Relaxed structures from a DFT study of Pt(cyclo[CH2CH2CHCHCH2CHCHCH]) adsorbed on Si-terminated PtSi(011) (axes b < a < c)

They can include metastable forms and reference structures, such as a clean host or a free molecule. Learned potentials proposed many of the starting structures, and made any amorphous part.

A slab (C8H11Pt49Si48), relaxed in rev-vdW-DF2 with the first 48 atoms held:
116
Lattice="13.2958 0 0 -5.9615 11.8844 0 0 0 25" pbc="T T F"
Si 6.135 1.099 6
Si 12.101 1.52 6
Si 1.321 4.07 6
Si 7.286 4.491 6
Si -3.494 7.041 6
Si 2.472 7.462 6
Si 4.988 10.012 6
Si -2.342 10.433 6
Pt 3.877 0.831 6.859
Pt 8.06 2.352 6.859
Pt -0.938 3.802 6.859
Pt 3.245 5.323 6.859
Pt 7.544 6.773 6.859
Pt -1.569 8.294 6.859
Pt 2.729 9.744 6.859
Pt 6.912 11.265 6.859
Pt 10.164 0.376 7.21
Pt 1.167 1.826 7.21
Pt 5.35 3.347 7.21
Pt 9.648 4.797 7.21
Pt 0.535 6.318 7.21
Pt 4.834 7.768 7.21
Pt -4.279 9.289 7.21
Pt 0.019 10.739 7.21
Si 7.906 0.108 8.069
Si 10.422 2.658 8.069
Si 3.091 3.079 8.069
Si 5.607 5.629 8.069
Si -1.723 6.051 8.069
Si 0.793 8.601 8.069
Si 6.758 9.022 8.069
Si -4.021 11.572 8.069
Si 4.608 0.151 9.099
Si 7.124 2.701 9.099
Si -0.206 3.122 9.099
Si 2.31 5.672 9.099
Si 8.275 6.093 9.099
Si -2.505 8.643 9.099
Si 3.461 9.065 9.099
Si 5.977 11.615 9.099
Pt 0.567 0.984 9.958
Pt 4.866 2.433 9.958
Pt 9.049 3.955 9.958
Pt 0.051 5.405 9.958
Pt 4.234 6.926 9.958
Pt 8.533 8.376 9.958
Pt -0.58 9.897 9.958
Pt 3.719 11.347 9.958
Pt 2.121 3.426 10.223
Pt 6.944 0.471 10.252
Pt 11.168 1.974 10.262
Pt 6.396 4.933 10.277
Pt -2.683 6.412 10.271
Pt 1.526 7.918 10.29
Pt 5.805 9.374 10.282
Pt -3.264 10.883 10.265
Si 4.14 4.613 10.986
Si 2.863 1.287 11.121
Si 8.934 1.639 11.123
Si 6.524 7.241 11.139
Si -0.724 7.609 11.129
Si 1.69 10.223 11.134
Si 7.795 10.557 11.123
Si -1.986 4.272 11.154
Si 0.674 4.601 12.227
Si -0.453 1.21 12.3
Si 5.54 1.641 12.313
Si 8.053 4.218 12.302
Si 3.243 7.188 12.251
Si 9.198 7.59 12.299
Si -1.576 10.142 12.316
Si 4.386 10.562 12.295
Pt 10.534 1.005 13.035
Pt 1.545 2.396 12.969
Pt 3.015 4.839 13.005
Pt 0.939 6.929 12.976
Pt -3.893 9.909 13.039
Pt 5.719 3.938 13.054
Pt 10.017 5.411 13.094
Pt 5.181 8.342 13.108
Pt 0.4 11.351 13.059
Pt 7.844 1.924 13.215
Pt -1.215 3.426 13.245
Pt 7.237 6.393 13.247
Pt -1.799 7.838 13.241
Pt 2.441 9.371 13.221
Pt 6.67 10.789 13.199
Pt 3.589 0.47 13.262
Si 3.79 2.822 14.143
Si 4.911 6.034 14.094
Si 1.284 0.163 14.152
Si 9.796 3.159 14.181
Si 7.495 8.67 14.17
Si 0.158 9.057 14.165
Si 2.676 11.66 14.188
Si -1.018 5.727 14.279
Pt 1.228 5.162 15.091
H 2.686 7.327 15.39
H 1.506 2.578 15.885
C 4.204 5.87 15.88
C 3.557 3.289 16.039
C 2.764 6.392 15.965
C 2.07 3.448 16.245
H 5.516 4.171 16.222
C 4.477 4.455 16.462
H 4.814 6.567 16.498
H 3.875 2.396 16.615
C 1.315 4.29 17.103
H 0.309 3.922 17.324
H 1.337 7.251 17.31
C 2.24 6.622 17.377
H 4.444 4.531 17.562
H 2.984 7.195 17.964
C 1.874 5.305 18.084
H 2.746 4.881 18.605
H 1.117 5.499 18.858

A slab (C8H11Pt49Si48), relaxed in rev-vdW-DF2 with the first 48 atoms held:
116
Lattice="13.2958 0 0 -5.9615 11.8844 0 0 0 25" pbc="T T F"
Si 6.135 1.099 6
Si 12.101 1.52 6
Si 1.321 4.07 6
Si 7.286 4.491 6
Si -3.494 7.041 6
Si 2.472 7.462 6
Si 4.988 10.012 6
Si -2.342 10.433 6
Pt 3.877 0.831 6.859
Pt 8.06 2.352 6.859
Pt -0.938 3.802 6.859
Pt 3.245 5.323 6.859
Pt 7.544 6.773 6.859
Pt -1.569 8.294 6.859
Pt 2.729 9.744 6.859
Pt 6.912 11.265 6.859
Pt 10.164 0.376 7.21
Pt 1.167 1.826 7.21
Pt 5.35 3.347 7.21
Pt 9.648 4.797 7.21
Pt 0.535 6.318 7.21
Pt 4.834 7.768 7.21
Pt -4.279 9.289 7.21
Pt 0.019 10.739 7.21
Si 7.906 0.108 8.069
Si 10.422 2.658 8.069
Si 3.091 3.079 8.069
Si 5.607 5.629 8.069
Si -1.723 6.051 8.069
Si 0.793 8.601 8.069
Si 6.758 9.022 8.069
Si -4.021 11.572 8.069
Si 4.608 0.151 9.099
Si 7.124 2.701 9.099
Si -0.206 3.122 9.099
Si 2.31 5.672 9.099
Si 8.275 6.093 9.099
Si -2.505 8.643 9.099
Si 3.461 9.065 9.099
Si 5.977 11.615 9.099
Pt 0.567 0.984 9.958
Pt 4.866 2.433 9.958
Pt 9.049 3.955 9.958
Pt 0.051 5.405 9.958
Pt 4.234 6.926 9.958
Pt 8.533 8.376 9.958
Pt -0.58 9.897 9.958
Pt 3.719 11.347 9.958
Pt 11.184 1.967 10.214
Pt 5.801 9.378 10.248
Pt 6.942 0.469 10.274
Pt 2.138 3.429 10.289
Pt 6.355 4.938 10.255
Pt -2.687 6.414 10.284
Pt 1.543 7.919 10.275
Pt -3.255 10.883 10.274
Si 2.846 1.291 11.147
Si 8.91 1.68 11.052
Si -1.965 4.274 11.096
Si 4.125 4.61 11.125
Si 6.518 7.236 11.119
Si -0.691 7.589 11.123
Si 1.682 10.217 11.146
Si 7.816 10.527 11.112
Si -0.428 1.212 12.217
Si 5.491 1.629 12.3
Si 8.032 4.206 12.301
Si 0.718 4.644 12.289
Si 3.226 7.181 12.288
Si 9.216 7.59 12.31
Si -1.57 10.164 12.318
Si 4.379 10.548 12.294
Pt 10.506 1.035 12.855
Pt 5.704 3.957 13.041
Pt 0.92 6.957 13.043
Pt 5.209 8.355 13.031
Pt 1.488 2.428 13.074
Pt 10.008 5.358 13.127
Pt -3.888 9.906 13.085
Pt 0.395 11.343 13.139
Pt 7.795 1.921 13.156
Pt -1.227 3.414 13.167
Pt 3.005 4.876 13.203
Pt 7.254 6.381 13.215
Pt -1.796 7.848 13.203
Pt 6.691 10.793 13.172
Pt 3.544 0.453 13.261
Pt 2.443 9.382 13.25
Si 9.77 3.054 14.132
Si 2.744 11.741 14.121
Si 3.782 2.737 14.176
Si -0.98 5.712 14.158
Si 4.961 6.11 14.163
Si 7.504 8.678 14.152
Si 0.148 9.094 14.182
Si 1.241 0.176 14.26
Pt 12.306 0.986 15.04
H 5.075 10.564 15.417
C 9.454 0.058 15.9
H -1.398 3.576 15.98
C 4.964 11.504 15.977
C 9.923 2.677 16.052
H 8.036 1.661 16.261
C 11.409 2.646 16.29
C 9.095 1.45 16.49
H 2.941 11.204 16.524
H 9.506 3.565 16.568
C 12.238 1.817 17.085
H -0.067 2.242 17.279
H 6.461 10.742 17.296
C 5.522 11.312 17.381
H 9.149 1.379 17.59
H 4.825 10.693 17.98
C 11.775 0.764 18.076
H 10.888 1.129 18.616
H 12.56 0.625 18.833

A slab (C8H11Pt49Si48), relaxed in rev-vdW-DF2 with the first 48 atoms held:
116
Lattice="13.2958 0 0 -5.9615 11.8844 0 0 0 25" pbc="T T F"
Si 6.135 1.099 6
Si 12.101 1.52 6
Si 1.321 4.07 6
Si 7.286 4.491 6
Si -3.494 7.041 6
Si 2.472 7.462 6
Si 4.988 10.012 6
Si -2.342 10.433 6
Pt 3.877 0.831 6.859
Pt 8.06 2.352 6.859
Pt -0.938 3.802 6.859
Pt 3.245 5.323 6.859
Pt 7.544 6.773 6.859
Pt -1.569 8.294 6.859
Pt 2.729 9.744 6.859
Pt 6.912 11.265 6.859
Pt 10.164 0.376 7.21
Pt 1.167 1.826 7.21
Pt 5.35 3.347 7.21
Pt 9.648 4.797 7.21
Pt 0.535 6.318 7.21
Pt 4.834 7.768 7.21
Pt -4.279 9.289 7.21
Pt 0.019 10.739 7.21
Si 7.906 0.108 8.069
Si 10.422 2.658 8.069
Si 3.091 3.079 8.069
Si 5.607 5.629 8.069
Si -1.723 6.051 8.069
Si 0.793 8.601 8.069
Si 6.758 9.022 8.069
Si -4.021 11.572 8.069
Si 4.608 0.151 9.099
Si 7.124 2.701 9.099
Si -0.206 3.122 9.099
Si 2.31 5.672 9.099
Si 8.275 6.093 9.099
Si -2.505 8.643 9.099
Si 3.461 9.065 9.099
Si 5.977 11.615 9.099
Pt 0.567 0.984 9.958
Pt 4.866 2.433 9.958
Pt 9.049 3.955 9.958
Pt 0.051 5.405 9.958
Pt 4.234 6.926 9.958
Pt 8.533 8.376 9.958
Pt -0.58 9.897 9.958
Pt 3.719 11.347 9.958
Pt 6.353 4.914 10.239
Pt 6.954 0.468 10.26
Pt 11.173 1.964 10.276
Pt 2.141 3.451 10.271
Pt -2.659 6.406 10.272
Pt 1.549 7.903 10.255
Pt 5.78 9.42 10.275
Pt -3.281 10.876 10.287
Si 6.507 7.26 10.964
Si 2.846 1.303 11.124
Si -1.936 4.253 11.126
Si 4.128 4.605 11.136
Si -0.677 7.583 11.131
Si 1.696 10.208 11.122
Si 7.785 10.566 11.148
Si 8.944 1.624 11.152
Si 8.054 4.147 12.233
Si 9.207 7.613 12.247
Si -0.444 1.23 12.308
Si 5.522 1.632 12.303
Si 0.714 4.617 12.318
Si 3.221 7.165 12.306
Si -1.597 10.135 12.296
Si 4.395 10.578 12.298
Pt 1.544 2.446 13.042
Pt 5.734 3.946 13.045
Pt 10.008 5.424 12.956
Pt 7.201 6.368 12.98
Pt 5.184 8.369 13.048
Pt 0.399 11.337 13.033
Pt 10.533 0.981 13.094
Pt 0.912 6.923 13.057
Pt -3.934 9.851 13.131
Pt 3.556 0.4 13.2
Pt 7.839 1.911 13.243
Pt -1.263 3.396 13.246
Pt -1.786 7.853 13.218
Pt 2.438 9.355 13.21
Pt 3.061 4.887 13.255
Pt 6.703 10.822 13.254
Si 5.044 6.149 14.137
Si 7.406 8.576 14.114
Si 1.29 0.192 14.178
Si 3.812 2.696 14.168
Si -1.04 5.684 14.166
Si 0.156 9.091 14.174
Si 2.663 11.643 14.182
Si 9.771 3.166 14.268
Pt 8.077 4.814 15.045
H 9.517 7.074 15.353
H 5.739 3.996 15.936
C 8.632 6.77 15.924
C 7.559 7.834 15.917
C 5.504 6.141 16.017
C 6.324 4.867 16.272
H 5.47 8.295 16.256
C 6.162 7.464 16.479
H 7.946 8.675 16.532
H 4.564 6.053 16.602
H 9.939 5.417 16.923
C 8.891 5.728 16.86
H 6.231 7.429 17.58
C 6.78 4.632 17.71
H 7.02 3.562 17.808
C 8.034 5.445 18.078
H 5.949 4.837 18.413
H 7.764 6.401 18.557
H 8.631 4.889 18.815
